Relaxed structures from a DFT study of these cases:
- PCl3 adsorbed on amorphous Si2N2O with 1.7 NH2, 3.4 OH and 3.4 NH per nm²
- the reaction N-H* + PCl3 → N-PCl2* + HCl on amorphous Si2N2O with 1.7 NH2, 3.4 OH and 3.4 NH per nm²
- the reaction O-H* + PCl3 → O-PCl2* + HCl on amorphous Si2N2O with 1.7 NH2, 3.4 OH and 3.4 NH per nm²

They can include metastable forms and reference structures, such as a clean host or a free molecule. Learned potentials proposed many of the starting structures, and made any amorphous part.

A slab (Cl3H24N38O18PSi35), relaxed in r2SCAN+rVV10 with the first 43 atoms held:
119
Lattice="10.922 0 0 0.0679 10.7905 0 0 0 30" pbc="T T F"
H 0.708 9.594 6
H 10.115 7.177 6.79
N 0.896 10.101 6.853
H 7.608 5.787 6.981
H 4.85 7.588 7.139
H 3.106 3.447 7.18
H 0.412 4.178 7.15
H 6.426 8.573 7.28
H 3.903 5.499 7.486
H 7.761 3.693 7.649
O 9.733 1.228 7.785
H 4.053 0.94 7.923
N 7.094 8.241 7.956
Si 10.594 10.637 7.956
N 2.712 3.195 8.079
Si 4.576 6.609 8.206
Si 7.427 6.565 8.23
Si 10.137 7.73 8.165
N 9.49 9.339 8.226
N 7.232 0.273 8.261
Si 1.631 9.395 8.302
H 3.095 9.39 8.338
N 7.762 3.068 8.436
Si 1.142 3.917 8.402
H 6.286 0.528 8.525
Si 8.35 1.5 8.583
N 0.922 7.84 8.628
Si 3.59 1.934 8.909
Si 7.85 9.495 8.861
N 6.018 6.035 9.082
N 8.939 6.819 9.06
N 0.775 10.541 9.269
N 3.588 7.161 9.469
O 0.424 2.97 9.571
N 1.164 5.246 9.554
Si 1.85 6.815 9.665
O 4.874 2.335 9.835
O 2.588 1.441 10.069
Si 8.107 3.356 10.133
N 8.503 1.684 10.304
N 9.365 4.446 10.44
Si 9.002 6.091 10.548
Si 0.161 4.258 10.594
Si 1.458 0.44 10.609
N 7.655 9.658 10.609
Si 6.163 5.467 10.73
N 6.687 3.829 10.953
Si 3.83 7.172 11.187
Si 7.768 0.536 11.255
Si 5.568 2.567 11.288
O 10.335 6.608 11.293
N 2.1 7.254 11.347
O 2.448 10.032 11.266
N 7.524 6.307 11.395
O 4.796 5.889 11.498
N 0.435 1.04 11.89
N 6.267 1.11 11.966
O 4.384 8.371 12.138
Si 1.802 8.78 12.065
N 0.132 9.108 12.077
O 4.597 3.36 12.297
N 0.42 4.021 12.322
Si 7.961 9.205 12.313
N 8.797 10.725 12.536
Si 10.425 7.638 12.557
Si 10.465 10.614 12.685
Si 0.835 2.421 12.869
Si 8.01 6.409 13.039
N 8.825 7.914 12.976
N 2.453 2.233 13.334
Si 5.914 0.173 13.436
N 6.623 9.328 13.394
Si 3.69 3.37 13.607
Si 10.748 5.071 13.721
N 0.364 6.741 13.708
N 2.303 8.681 13.716
Si 3.976 8.977 13.652
N 4.303 10.683 13.742
N 8.984 5.152 13.773
O 3.202 4.82 14.111
O 10.903 2.15 14.262
N 6.874 6.454 14.299
O 10.711 10.475 14.317
Si 3.245 1.126 14.414
O 6.6 0.968 14.707
Si 6.436 8.097 14.683
O 6.787 3.701 14.842
Si 1.376 7.673 14.781
N 4.382 2.409 14.879
N 4.769 8.212 14.942
Si 7.689 5.051 14.99
N 0.634 4.564 15.147
Si 0.334 0.883 15.231
Si 6.034 2.352 15.371
H 4.237 7.463 15.382
N 2.017 0.665 15.515
Si 2.265 5.016 15.467
H 10.786 9.09 15.526
H 0.341 3.704 15.579
N 2.366 6.685 15.774
O 0.512 8.483 15.907
O 7.378 8.486 15.97
H 7.427 9.425 16.17
H 2.28 10.721 16.187
H 3.375 3.4 16.48
N 8.092 5.216 16.629
O 10.517 1.001 16.666
H 9.557 1.066 16.664
O 2.841 4.171 16.727
H 2.268 6.934 16.753
H 8.691 5.981 16.908
N 6.375 2.234 17.038
H 8.277 4.388 17.177
H 6.105 1.391 17.526
H 6.178 3.036 17.624
P 5.695 6.662 18.03
Cl 4.118 7.829 18.725
Cl 7.226 7.49 19.123
Cl 5.365 4.95 19.15

A slab (Cl3H24N38O18PSi35), relaxed in r2SCAN+rVV10 with the first 43 atoms held:
119
Lattice="10.922 0 0 0.0679 10.7905 0 0 0 30" pbc="T T F"
H 0.708 9.594 6
H 10.115 7.177 6.79
N 0.896 10.101 6.853
H 7.608 5.787 6.981
H 4.85 7.588 7.139
H 3.106 3.447 7.18
H 0.412 4.178 7.15
H 6.426 8.573 7.28
H 3.903 5.499 7.486
H 7.761 3.693 7.649
O 9.733 1.228 7.785
H 4.053 0.94 7.923
N 7.094 8.241 7.956
Si 10.594 10.637 7.956
N 2.712 3.195 8.079
Si 4.576 6.609 8.206
Si 7.427 6.565 8.23
Si 10.137 7.73 8.165
N 9.49 9.339 8.226
N 7.232 0.273 8.261
Si 1.631 9.395 8.302
H 3.095 9.39 8.338
N 7.762 3.068 8.436
Si 1.142 3.917 8.402
H 6.286 0.528 8.525
Si 8.35 1.5 8.583
N 0.922 7.84 8.628
Si 3.59 1.934 8.909
Si 7.85 9.495 8.861
N 6.018 6.035 9.082
N 8.939 6.819 9.06
N 0.775 10.541 9.269
N 3.588 7.161 9.469
O 0.424 2.97 9.571
N 1.164 5.246 9.554
Si 1.85 6.815 9.665
O 4.874 2.335 9.835
O 2.588 1.441 10.069
Si 8.107 3.356 10.133
N 8.503 1.684 10.304
N 9.365 4.446 10.44
Si 9.002 6.091 10.548
Si 0.161 4.258 10.594
Si 1.457 0.441 10.608
N 7.651 9.657 10.613
Si 6.161 5.466 10.728
N 6.686 3.828 10.954
Si 3.833 7.179 11.189
Si 7.764 0.537 11.255
Si 5.566 2.565 11.29
O 10.336 6.607 11.29
N 2.102 7.259 11.347
O 2.449 10.036 11.272
N 7.522 6.308 11.385
O 4.796 5.894 11.499
N 0.43 1.042 11.883
N 6.263 1.107 11.968
O 4.387 8.375 12.147
Si 1.802 8.782 12.068
N 0.131 9.108 12.072
O 4.598 3.364 12.3
N 0.421 4.019 12.321
Si 7.959 9.213 12.325
N 8.797 10.731 12.535
Si 10.422 7.639 12.552
Si 10.465 10.615 12.679
Si 0.832 2.416 12.867
Si 8 6.41 13.026
N 8.822 7.913 12.973
N 2.452 2.227 13.324
N 6.636 9.343 13.429
Si 5.927 0.191 13.463
Si 3.678 3.375 13.602
Si 10.748 5.071 13.709
N 0.365 6.739 13.699
N 2.302 8.685 13.722
Si 3.977 8.983 13.662
N 8.981 5.153 13.757
N 4.315 10.686 13.778
O 3.173 4.821 14.103
O 10.898 2.15 14.259
N 6.862 6.448 14.279
O 10.725 10.473 14.305
Si 3.24 1.134 14.425
O 6.613 1.038 14.693
Si 6.449 8.094 14.695
Si 1.365 7.677 14.78
N 4.361 2.43 14.888
O 6.732 3.765 14.941
N 4.769 8.195 14.947
Si 7.713 5.062 14.987
Si 0.327 0.881 15.231
N 0.608 4.573 15.155
H 4.254 7.403 15.331
Si 6.005 2.373 15.404
N 2.008 0.695 15.525
H 0.331 3.688 15.55
Si 2.247 5.018 15.467
H 10.765 9.096 15.502
N 2.349 6.685 15.775
O 0.466 8.466 15.892
O 7.353 8.521 15.997
H 2.215 0.018 16.254
H 3.33 3.375 16.445
H 7.743 7.771 16.466
N 8.302 5.308 16.562
H 9.542 0.868 16.66
O 10.499 0.967 16.66
O 2.829 4.16 16.718
H 9.274 5.572 16.658
H 2.273 6.945 16.752
N 6.282 2.185 17.074
H 8.032 4.673 17.297
H 6.294 1.255 17.467
H 5.891 2.836 17.739
P 4.981 9.284 17.785
Cl 5.246 7.268 18.144
Cl 2.942 9.402 18.186
Cl 5.739 10.052 19.562

A slab (Cl3H24N38O18PSi35), relaxed in r2SCAN+rVV10 with the first 43 atoms held:
119
Lattice="10.922 0 0 0.0679 10.7905 0 0 0 30" pbc="T T F"
H 0.708 9.594 6
H 10.115 7.177 6.79
N 0.896 10.101 6.853
H 7.608 5.787 6.981
H 4.85 7.588 7.139
H 3.106 3.447 7.18
H 0.412 4.178 7.15
H 6.426 8.573 7.28
H 3.903 5.499 7.486
H 7.761 3.693 7.649
O 9.733 1.228 7.785
H 4.053 0.94 7.923
N 7.094 8.241 7.956
Si 10.594 10.637 7.956
N 2.712 3.195 8.079
Si 4.576 6.609 8.206
Si 7.427 6.565 8.23
Si 10.137 7.73 8.165
N 9.49 9.339 8.226
N 7.232 0.273 8.261
Si 1.631 9.395 8.302
H 3.095 9.39 8.338
N 7.762 3.068 8.436
Si 1.142 3.917 8.402
H 6.286 0.528 8.525
Si 8.35 1.5 8.583
N 0.922 7.84 8.628
Si 3.59 1.934 8.909
Si 7.85 9.495 8.861
N 6.018 6.035 9.082
N 8.939 6.819 9.06
N 0.775 10.541 9.269
N 3.588 7.161 9.469
O 0.424 2.97 9.571
N 1.164 5.246 9.554
Si 1.85 6.815 9.665
O 4.874 2.335 9.835
O 2.588 1.441 10.069
Si 8.107 3.356 10.133
N 8.503 1.684 10.304
N 9.365 4.446 10.44
Si 9.002 6.091 10.548
Si 0.161 4.258 10.594
Si 1.458 0.441 10.608
N 7.65 9.657 10.614
Si 6.162 5.466 10.729
N 6.687 3.828 10.954
Si 3.835 7.179 11.189
Si 7.764 0.536 11.253
Si 5.569 2.563 11.288
O 10.338 6.603 11.291
N 2.104 7.256 11.347
O 2.451 10.037 11.27
N 7.522 6.309 11.389
O 4.796 5.892 11.498
N 0.433 1.043 11.886
N 6.266 1.107 11.965
O 4.389 8.378 12.142
Si 1.806 8.782 12.065
N 0.134 9.108 12.056
O 4.597 3.357 12.298
N 0.417 4.016 12.323
Si 7.955 9.215 12.328
Si 10.421 7.645 12.545
N 8.799 10.731 12.534
Si 10.466 10.611 12.669
Si 0.83 2.415 12.875
Si 7.997 6.416 13.033
N 8.823 7.916 12.97
N 2.448 2.235 13.339
N 6.637 9.347 13.435
Si 5.927 0.193 13.46
Si 3.683 3.376 13.602
Si 10.744 5.081 13.699
N 0.361 6.749 13.698
N 2.306 8.687 13.718
Si 3.984 8.984 13.661
N 8.981 5.157 13.757
N 4.312 10.694 13.762
O 3.191 4.83 14.096
O 10.904 2.134 14.277
N 6.874 6.459 14.298
O 10.735 10.452 14.292
Si 3.247 1.135 14.426
O 6.611 1.046 14.685
Si 6.446 8.108 14.721
Si 1.37 7.679 14.775
N 4.363 2.435 14.893
O 6.743 3.77 14.964
Si 7.723 5.071 15.001
N 4.772 8.215 14.95
N 0.616 4.574 15.131
Si 0.335 0.849 15.227
Si 6.01 2.376 15.409
Si 2.25 5.023 15.445
H 4.241 7.476 15.406
N 2.018 0.678 15.531
H 0.358 3.667 15.489
H 10.756 9.07 15.535
N 2.349 6.685 15.779
O 0.491 8.467 15.906
O 7.343 8.536 16.02
H 2.293 10.758 16.225
H 3.349 3.377 16.411
H 7.714 7.795 16.513
N 8.31 5.301 16.578
H 9.547 0.797 16.669
O 10.505 0.886 16.662
O 2.812 4.139 16.694
H 9.248 5.664 16.694
H 2.178 6.903 16.756
N 6.28 2.167 17.076
H 8.1 4.627 17.3
H 6.226 1.235 17.458
H 5.954 2.844 17.747
P 0.367 3.371 18.247
Cl 0.57 5.33 18.901
Cl 9.533 2.882 19.24
Cl 1.739 2.407 19.433

A slab (Cl3H24N38O18PSi35), relaxed in r2SCAN+rVV10 with the first 43 atoms held:
119
Lattice="10.922 0 0 0.0679 10.7905 0 0 0 30" pbc="T T F"
H 0.708 9.594 6
H 10.115 7.177 6.79
N 0.896 10.101 6.853
H 7.608 5.787 6.981
H 4.85 7.588 7.139
H 3.106 3.447 7.18
H 0.412 4.178 7.15
H 6.426 8.573 7.28
H 3.903 5.499 7.486
H 7.761 3.693 7.649
O 9.733 1.228 7.785
H 4.053 0.94 7.923
N 7.094 8.241 7.956
Si 10.594 10.637 7.956
N 2.712 3.195 8.079
Si 4.576 6.609 8.206
Si 7.427 6.565 8.23
Si 10.137 7.73 8.165
N 9.49 9.339 8.226
N 7.232 0.273 8.261
Si 1.631 9.395 8.302
H 3.095 9.39 8.338
N 7.762 3.068 8.436
Si 1.142 3.917 8.402
H 6.286 0.528 8.525
Si 8.35 1.5 8.583
N 0.922 7.84 8.628
Si 3.59 1.934 8.909
Si 7.85 9.495 8.861
N 6.018 6.035 9.082
N 8.939 6.819 9.06
N 0.775 10.541 9.269
N 3.588 7.161 9.469
O 0.424 2.97 9.571
N 1.164 5.246 9.554
Si 1.85 6.815 9.665
O 4.874 2.335 9.835
O 2.588 1.441 10.069
Si 8.107 3.356 10.133
N 8.503 1.684 10.304
N 9.365 4.446 10.44
Si 9.002 6.091 10.548
Si 0.161 4.258 10.594
Si 1.458 0.439 10.609
N 7.655 9.659 10.607
Si 6.164 5.467 10.73
N 6.687 3.829 10.953
Si 3.83 7.172 11.188
Si 7.767 0.538 11.257
Si 5.567 2.569 11.288
O 10.335 6.611 11.29
N 2.1 7.255 11.347
O 2.449 10.032 11.27
N 7.524 6.308 11.395
O 4.796 5.89 11.498
N 0.435 1.039 11.89
N 6.265 1.111 11.969
O 4.383 8.367 12.146
Si 1.804 8.779 12.07
N 0.133 9.108 12.085
O 4.595 3.364 12.294
N 0.422 4.02 12.32
Si 7.962 9.204 12.307
N 8.796 10.724 12.536
Si 10.426 7.636 12.558
Si 10.465 10.615 12.688
Si 0.836 2.422 12.867
Si 8.012 6.407 13.039
N 8.825 7.914 12.977
N 2.455 2.23 13.331
Si 5.913 0.171 13.439
N 6.623 9.329 13.386
Si 3.69 3.368 13.606
Si 10.746 5.068 13.721
N 0.367 6.735 13.704
N 2.303 8.676 13.722
Si 3.974 8.97 13.661
N 8.983 5.15 13.768
N 4.305 10.673 13.759
O 3.202 4.816 14.116
O 10.896 2.153 14.255
N 6.874 6.455 14.299
O 10.704 10.481 14.323
Si 3.244 1.125 14.417
O 6.603 0.96 14.713
Si 6.45 8.101 14.675
O 6.804 3.687 14.811
Si 1.37 7.667 14.785
N 4.389 2.405 14.872
N 4.775 8.19 14.948
Si 7.687 5.048 14.99
N 0.632 4.559 15.145
Si 0.331 0.894 15.232
H 4.263 7.397 15.334
Si 6.042 2.354 15.364
N 2.012 0.68 15.515
Si 2.262 5.009 15.472
H 10.795 9.105 15.497
H 0.333 3.703 15.582
N 2.36 6.678 15.777
O 0.49 8.476 15.895
O 7.398 8.56 15.94
H 7.653 9.487 15.903
H 2.28 10.772 16.225
H 3.367 3.387 16.475
N 8.06 5.22 16.627
O 10.516 1.016 16.669
H 9.558 1.089 16.675
O 2.834 4.155 16.728
H 2.279 6.936 16.754
H 8.528 6.061 16.934
N 6.386 2.267 17.032
H 8.344 4.418 17.169
H 6.123 1.446 17.56
H 6.239 3.095 17.592
P 4.992 9.266 17.831
Cl 5.309 7.266 18.148
Cl 2.941 9.342 18.161
Cl 5.67 10.04 19.636

A slab (Cl3H24N38O18PSi35), relaxed in r2SCAN+rVV10 with the first 43 atoms held:
119
Lattice="10.922 0 0 0.0679 10.7905 0 0 0 30" pbc="T T F"
H 0.708 9.594 6
H 10.115 7.177 6.79
N 0.896 10.101 6.853
H 7.608 5.787 6.981
H 4.85 7.588 7.139
H 3.106 3.447 7.18
H 0.412 4.178 7.15
H 6.426 8.573 7.28
H 3.903 5.499 7.486
H 7.761 3.693 7.649
O 9.733 1.228 7.785
H 4.053 0.94 7.923
N 7.094 8.241 7.956
Si 10.594 10.637 7.956
N 2.712 3.195 8.079
Si 4.576 6.609 8.206
Si 7.427 6.565 8.23
Si 10.137 7.73 8.165
N 9.49 9.339 8.226
N 7.232 0.273 8.261
Si 1.631 9.395 8.302
H 3.095 9.39 8.338
N 7.762 3.068 8.436
Si 1.142 3.917 8.402
H 6.286 0.528 8.525
Si 8.35 1.5 8.583
N 0.922 7.84 8.628
Si 3.59 1.934 8.909
Si 7.85 9.495 8.861
N 6.018 6.035 9.082
N 8.939 6.819 9.06
N 0.775 10.541 9.269
N 3.588 7.161 9.469
O 0.424 2.97 9.571
N 1.164 5.246 9.554
Si 1.85 6.815 9.665
O 4.874 2.335 9.835
O 2.588 1.441 10.069
Si 8.107 3.356 10.133
N 8.503 1.684 10.304
N 9.365 4.446 10.44
Si 9.002 6.091 10.548
Si 0.161 4.258 10.594
Si 1.458 0.44 10.609
N 7.653 9.66 10.61
Si 6.164 5.467 10.73
N 6.687 3.829 10.953
Si 3.832 7.172 11.188
Si 7.767 0.538 11.257
Si 5.568 2.567 11.287
O 10.336 6.606 11.292
N 2.101 7.253 11.347
O 2.45 10.033 11.269
N 7.524 6.309 11.393
O 4.796 5.887 11.498
N 0.435 1.042 11.89
N 6.268 1.113 11.972
O 4.386 8.367 12.144
Si 1.805 8.779 12.066
N 0.134 9.109 12.064
O 4.591 3.358 12.29
N 0.416 4.019 12.322
Si 7.956 9.209 12.315
N 8.797 10.727 12.537
Si 10.423 7.643 12.55
Si 10.466 10.611 12.676
Si 0.829 2.421 12.873
Si 8.007 6.413 13.038
N 8.824 7.918 12.971
N 2.448 2.238 13.34
Si 5.914 0.175 13.443
N 6.623 9.333 13.402
Si 3.688 3.372 13.601
Si 10.741 5.081 13.71
N 0.36 6.75 13.705
N 2.305 8.679 13.719
Si 3.98 8.975 13.659
N 4.301 10.684 13.743
N 8.982 5.157 13.765
O 3.213 4.828 14.104
O 10.902 2.138 14.273
N 6.876 6.46 14.301
O 10.724 10.458 14.303
Si 3.245 1.128 14.414
O 6.59 0.97 14.72
Si 6.444 8.101 14.698
O 6.799 3.697 14.816
Si 1.373 7.675 14.782
N 4.38 2.416 14.876
Si 7.692 5.055 14.994
N 4.776 8.221 14.956
N 0.636 4.566 15.125
Si 0.337 0.859 15.226
Si 6.035 2.367 15.366
Si 2.263 5.02 15.448
H 4.249 7.483 15.419
N 2.021 0.667 15.521
H 0.363 3.677 15.513
H 10.758 9.059 15.555
N 2.359 6.683 15.782
O 0.517 8.48 15.918
O 7.394 8.484 15.979
H 7.405 9.418 16.205
H 2.288 10.723 16.192
H 3.377 3.387 16.432
N 8.086 5.207 16.624
O 10.517 0.932 16.667
H 9.559 1.017 16.679
O 2.821 4.139 16.701
H 2.179 6.895 16.758
N 6.359 2.284 17.038
H 8.561 6.033 16.958
H 8.278 4.4 17.198
H 6.053 1.481 17.567
H 6.248 3.122 17.591
P 0.379 3.43 18.266
Cl 0.649 5.346 18.989
Cl 9.494 2.975 19.201
Cl 1.67 2.367 19.455

A slab (Cl3H24N38O18PSi35), relaxed in r2SCAN+rVV10 with the first 43 atoms held:
119
Lattice="10.922 0 0 0.0679 10.7905 0 0 0 30" pbc="T T F"
H 0.708 9.594 6
H 10.115 7.177 6.79
N 0.896 10.101 6.853
H 7.608 5.787 6.981
H 4.85 7.588 7.139
H 3.106 3.447 7.18
H 0.412 4.178 7.15
H 6.426 8.573 7.28
H 3.903 5.499 7.486
H 7.761 3.693 7.649
O 9.733 1.228 7.785
H 4.053 0.94 7.923
N 7.094 8.241 7.956
Si 10.594 10.637 7.956
N 2.712 3.195 8.079
Si 4.576 6.609 8.206
Si 7.427 6.565 8.23
Si 10.137 7.73 8.165
N 9.49 9.339 8.226
N 7.232 0.273 8.261
Si 1.631 9.395 8.302
H 3.095 9.39 8.338
N 7.762 3.068 8.436
Si 1.142 3.917 8.402
H 6.286 0.528 8.525
Si 8.35 1.5 8.583
N 0.922 7.84 8.628
Si 3.59 1.934 8.909
Si 7.85 9.495 8.861
N 6.018 6.035 9.082
N 8.939 6.819 9.06
N 0.775 10.541 9.269
N 3.588 7.161 9.469
O 0.424 2.97 9.571
N 1.164 5.246 9.554
Si 1.85 6.815 9.665
O 4.874 2.335 9.835
O 2.588 1.441 10.069
Si 8.107 3.356 10.133
N 8.503 1.684 10.304
N 9.365 4.446 10.44
Si 9.002 6.091 10.548
Si 0.161 4.258 10.594
Si 1.458 0.439 10.608
N 7.655 9.655 10.609
Si 6.164 5.468 10.731
N 6.687 3.829 10.954
Si 3.832 7.175 11.189
Si 7.764 0.536 11.254
Si 5.566 2.566 11.29
O 10.336 6.615 11.284
N 2.101 7.26 11.346
O 2.451 10.037 11.273
N 7.525 6.312 11.396
O 4.797 5.892 11.5
N 0.43 1.039 11.884
N 6.262 1.104 11.964
Si 1.81 8.783 12.073
N 0.139 9.11 12.09
O 4.383 8.369 12.15
O 4.595 3.361 12.298
N 0.427 4.019 12.316
Si 7.96 9.205 12.316
N 8.796 10.725 12.534
Si 10.432 7.635 12.553
Si 10.463 10.618 12.684
Si 0.835 2.419 12.86
Si 8.015 6.412 13.039
N 8.834 7.918 12.984
N 2.452 2.223 13.321
N 6.629 9.327 13.405
Si 5.925 0.177 13.452
Si 3.679 3.37 13.603
Si 10.753 5.062 13.709
N 0.376 6.726 13.691
N 2.307 8.679 13.727
Si 3.982 8.974 13.668
N 8.991 5.148 13.752
N 4.312 10.677 13.773
O 3.181 4.817 14.111
O 10.89 2.163 14.246
N 6.907 6.464 14.321
O 10.708 10.495 14.32
Si 3.239 1.127 14.42
O 6.612 1.014 14.687
Si 6.452 8.103 14.707
O 6.722 3.741 14.821
Si 1.367 7.664 14.777
N 4.362 2.416 14.883
Si 7.716 5.024 14.981
N 4.776 8.194 14.959
N 0.62 4.564 15.148
Si 0.324 0.912 15.232
Si 6.015 2.371 15.363
H 4.265 7.405 15.353
H 10.857 9.18 15.406
N 2.003 0.698 15.52
Si 2.251 5.011 15.473
H 0.306 3.718 15.595
N 2.343 6.68 15.783
O 0.436 8.474 15.849
O 7.264 8.599 16.043
H 8.19 8.353 16.112
H 2.204 0.028 16.257
H 3.33 3.37 16.46
N 8.244 5.056 16.58
H 9.54 1.004 16.661
O 10.502 1.021 16.663
O 2.832 4.158 16.727
H 2.28 6.945 16.76
H 9.07 5.559 16.86
N 6.344 2.249 17.035
H 8.057 4.263 17.175
H 6.316 1.332 17.459
H 5.949 2.928 17.67
P 4.912 9.295 17.849
Cl 5.193 7.293 18.216
Cl 2.86 9.399 18.205
Cl 5.624 10.094 19.628

A slab (Cl2H23N38O18PSi35), relaxed in r2SCAN+rVV10 with the first 43 atoms held:
117
Lattice="10.922 0 0 0.0679 10.7905 0 0 0 30" pbc="T T F"
H 0.708 9.594 6
H 10.115 7.177 6.79
N 0.896 10.101 6.853
H 7.609 5.787 6.981
H 4.85 7.588 7.139
H 3.106 3.447 7.18
H 0.412 4.178 7.151
H 6.426 8.573 7.281
H 3.903 5.499 7.486
H 7.761 3.693 7.649
O 9.733 1.228 7.785
H 4.053 0.94 7.923
N 7.094 8.241 7.956
Si 10.594 10.637 7.956
N 2.712 3.195 8.079
Si 4.576 6.609 8.206
Si 7.427 6.565 8.23
Si 10.137 7.73 8.165
N 9.49 9.339 8.226
N 7.232 0.273 8.261
Si 1.631 9.395 8.302
H 3.095 9.39 8.338
N 7.762 3.069 8.437
Si 1.142 3.917 8.402
H 6.286 0.528 8.525
Si 8.35 1.501 8.583
N 0.922 7.84 8.628
Si 3.59 1.934 8.909
Si 7.85 9.495 8.861
N 6.018 6.035 9.082
N 8.939 6.819 9.06
N 0.775 10.541 9.269
N 3.588 7.161 9.469
O 0.424 2.97 9.571
N 1.164 5.246 9.554
Si 1.85 6.815 9.665
O 4.874 2.335 9.835
O 2.588 1.441 10.069
Si 8.107 3.356 10.133
N 8.503 1.684 10.305
N 9.365 4.446 10.44
Si 9.002 6.091 10.548
Si 0.161 4.258 10.594
Si 1.457 0.44 10.61
N 7.654 9.655 10.608
Si 6.163 5.467 10.729
N 6.687 3.828 10.953
Si 3.831 7.173 11.189
Si 7.769 0.533 11.251
Si 5.569 2.566 11.284
O 10.336 6.605 11.294
N 2.101 7.254 11.348
O 2.449 10.033 11.271
N 7.523 6.308 11.391
O 4.794 5.887 11.496
N 0.433 1.04 11.892
N 6.264 1.105 11.954
O 4.384 8.366 12.147
Si 1.805 8.779 12.069
N 0.134 9.107 12.072
O 4.598 3.361 12.294
N 0.412 4.018 12.326
Si 7.96 9.206 12.316
N 8.797 10.725 12.533
Si 10.424 7.64 12.554
Si 10.464 10.61 12.684
Si 0.827 2.418 12.876
Si 8.004 6.413 13.036
N 8.824 7.914 12.972
N 2.45 2.238 13.331
Si 5.914 0.164 13.419
N 6.625 9.327 13.401
Si 3.677 3.383 13.593
Si 10.736 5.077 13.721
N 0.36 6.746 13.712
N 2.305 8.678 13.723
Si 3.979 8.974 13.663
N 4.305 10.686 13.735
N 8.976 5.159 13.773
O 3.189 4.829 14.107
O 10.909 2.135 14.278
N 6.865 6.463 14.291
O 10.716 10.46 14.31
Si 3.25 1.13 14.404
O 6.606 0.989 14.669
Si 6.445 8.105 14.709
O 6.815 3.703 14.844
Si 1.37 7.675 14.787
N 4.379 2.43 14.87
Si 7.687 5.081 15.003
N 4.776 8.229 14.961
N 0.618 4.564 15.145
Si 0.339 0.854 15.23
Si 6.032 2.366 15.306
H 4.251 7.499 15.437
N 2.03 0.66 15.507
H 0.332 3.684 15.543
Si 2.248 5.013 15.465
H 10.742 9.051 15.571
N 2.353 6.679 15.788
O 0.518 8.485 15.924
O 7.397 8.442 15.993
H 2.324 10.703 16.155
H 3.341 3.368 16.446
H 7.328 9.328 16.372
O 10.442 0.927 16.628
N 8.037 5.278 16.639
O 2.811 4.135 16.713
H 2.203 6.91 16.764
H 8.424 6.159 16.945
N 6.291 2.157 17.013
H 8.365 4.505 17.197
H 0.021 1.05 17.436
H 6.021 2.91 17.638
P 6.454 0.646 17.685
Cl 4.463 0.093 18.153
Cl 7.092 1.179 19.575

A slab (Cl2H23N38O18PSi35), relaxed in r2SCAN+rVV10 with the first 43 atoms held:
117
Lattice="10.922 0 0 0.0679 10.7905 0 0 0 30" pbc="T T F"
H 0.708 9.594 6
H 10.115 7.177 6.79
N 0.896 10.101 6.853
H 7.608 5.787 6.981
H 4.85 7.588 7.139
H 3.106 3.447 7.18
H 0.412 4.178 7.15
H 6.426 8.573 7.28
H 3.903 5.499 7.486
H 7.761 3.693 7.649
O 9.733 1.228 7.785
H 4.053 0.94 7.923
N 7.094 8.241 7.956
Si 10.594 10.637 7.956
N 2.712 3.195 8.079
Si 4.576 6.609 8.206
Si 7.427 6.565 8.23
Si 10.137 7.73 8.165
N 9.49 9.339 8.226
N 7.232 0.273 8.261
Si 1.631 9.395 8.302
H 3.095 9.39 8.338
N 7.762 3.068 8.436
Si 1.142 3.917 8.402
H 6.286 0.528 8.525
Si 8.35 1.5 8.583
N 0.922 7.84 8.628
Si 3.59 1.934 8.909
Si 7.85 9.495 8.861
N 6.018 6.035 9.082
N 8.939 6.819 9.06
N 0.775 10.541 9.269
N 3.588 7.161 9.469
O 0.424 2.97 9.571
N 1.164 5.246 9.554
Si 1.85 6.815 9.665
O 4.874 2.335 9.835
O 2.588 1.441 10.069
Si 8.107 3.356 10.133
N 8.503 1.684 10.304
N 9.365 4.446 10.44
Si 9.002 6.091 10.548
Si 0.161 4.258 10.594
Si 1.455 0.443 10.609
N 7.647 9.662 10.615
Si 6.164 5.468 10.73
N 6.687 3.83 10.955
Si 3.835 7.177 11.188
Si 7.762 0.543 11.26
Si 5.564 2.57 11.289
O 10.335 6.61 11.292
N 2.104 7.259 11.346
O 2.45 10.04 11.273
N 7.524 6.314 11.39
O 4.799 5.894 11.499
N 0.415 1.039 11.878
N 6.268 1.118 11.985
O 4.4 8.368 12.148
Si 1.805 8.784 12.065
N 0.135 9.109 12.071
O 4.567 3.371 12.263
N 0.412 4.021 12.321
Si 7.962 9.215 12.321
N 8.793 10.732 12.54
Si 10.429 7.641 12.554
Si 10.461 10.612 12.682
Si 0.809 2.415 12.864
Si 8.015 6.421 13.03
N 8.83 7.923 12.976
N 2.431 2.22 13.296
N 6.642 9.341 13.435
Si 5.922 0.194 13.474
Si 3.651 3.373 13.566
Si 10.744 5.072 13.715
N 0.365 6.743 13.706
N 2.314 8.675 13.713
Si 3.983 8.982 13.658
N 8.983 5.162 13.753
N 4.307 10.684 13.751
O 3.159 4.822 14.073
O 10.883 2.141 14.259
N 6.882 6.466 14.292
O 10.713 10.461 14.308
Si 3.226 1.129 14.391
O 6.576 1.013 14.741
O 6.711 3.729 14.697
Si 6.427 8.09 14.673
N 4.34 2.424 14.838
Si 1.387 7.667 14.776
Si 7.681 5.014 14.947
N 4.772 8.217 14.966
N 0.617 4.563 15.146
Si 0.315 0.873 15.231
Si 5.983 2.414 15.336
H 4.236 7.46 15.392
N 2.005 0.683 15.502
Si 2.254 5.004 15.452
H 10.807 9.085 15.548
H 0.298 3.721 15.597
N 2.373 6.671 15.771
O 0.553 8.489 15.909
O 7.369 8.52 15.993
H 2.277 10.765 16.198
H 3.328 3.348 16.423
N 8.093 5.022 16.575
O 10.517 0.953 16.672
O 2.847 4.145 16.696
H 2.228 6.906 16.747
H 9.585 0.724 16.753
N 6.241 2.477 17.02
H 8.818 5.611 16.951
H 7.949 4.177 17.11
H 5.829 3.256 17.516
H 6.121 1.629 17.554
P 7.258 8.452 17.571
Cl 7.586 10.478 18.049
Cl 9.168 7.812 18.074
